Relaxed surfaces of EuRu2C2 (Fddd)

Miller indices refer to the conventional cell with roughly a = 6.3 Å, b = 9.1 Å, c = 9.7 Å. A slab's termination, or an adsorbate's site, needn't be the most stable one. Unless it was free, the lattice is the bulk crystal's, which may come from another functional.

A (111) slab (8 C, 4 Eu and 8 Ru atoms, net moment 27.2 μB), relaxed in RPBE:
20
Lattice="5.5382 0 0 -1.7699 5.5919 0 0 0 23.4772" pbc="T T F"
Eu 4.22 1.301 7.603
C 2.779 3.529 8.231
Ru 1.424 2.159 8.47
C 1.882 0.406 9.186
Ru -1.266 4.351 9.283
Ru 1.492 4.589 9.469
C 0.028 2.888 9.73
Ru 0.364 1.085 10.658
C 2.901 5.052 10.826
Eu 3.171 2.175 11.169
Eu 0.369 4.239 12.308
C 0.639 1.361 12.651
Ru 3.176 5.328 12.819
C 3.512 3.525 13.747
Ru 2.048 1.824 14.008
Ru 4.805 2.062 14.194
C 3.427 0.416 14.291
Ru 2.116 4.254 15.007
C 0.761 2.884 15.246
Eu -0.68 5.112 15.875

A (111) slab with C added as an adsorbate (9 C, 4 Eu and 8 Ru atoms, net moment 26.9 μB), relaxed in RPBE with the first 11 atoms held:
21
Lattice="5.5382 0 0 -1.7699 5.5919 0 0 0 23.4772" pbc="T T F"
Eu 4.22 1.301 6.353
C 2.779 3.529 6.981
Ru 1.424 2.159 7.22
C 1.882 0.406 7.936
Ru -1.266 4.351 8.033
Ru 1.492 4.589 8.219
C 0.028 2.888 8.48
Ru 0.364 1.085 9.408
C 2.901 5.052 9.576
Eu 3.171 2.175 9.919
Eu 0.369 4.239 11.058
C 0.619 1.386 11.417
Ru 3.191 5.298 11.542
C 3.448 3.5 12.543
Ru 2.02 1.821 12.772
C 3.433 0.416 12.934
Ru 4.779 2.018 12.906
Ru 2.083 4.307 13.773
C 0.606 2.719 14.226
Eu -0.826 5.177 14.777
C 0.952 3.415 15.322

A (111) slab with O added as an adsorbate (8 C, 4 Eu, 1 O and 8 Ru atoms, net moment 27.2 μB), relaxed in RPBE with the first 11 atoms held:
21
Lattice="5.5382 0 0 -1.7699 5.5919 0 0 0 23.4772" pbc="T T F"
Eu 4.22 1.301 6.353
C 2.779 3.529 6.981
Ru 1.424 2.159 7.22
C 1.882 0.406 7.936
Ru -1.266 4.351 8.033
Ru 1.492 4.589 8.219
C 0.028 2.888 8.48
Ru 0.364 1.085 9.408
C 2.901 5.052 9.576
Eu 3.171 2.175 9.919
Eu 0.369 4.239 11.058
C 0.616 1.373 11.416
Ru 3.177 5.312 11.562
C 3.502 3.513 12.484
Ru 2.035 1.802 12.783
Ru 4.777 2.041 12.942
C 3.426 0.411 13.03
Ru 2.161 4.269 13.751
C 0.739 2.757 14.124
Eu -0.659 5.079 14.643
O 0.823 3.194 15.366
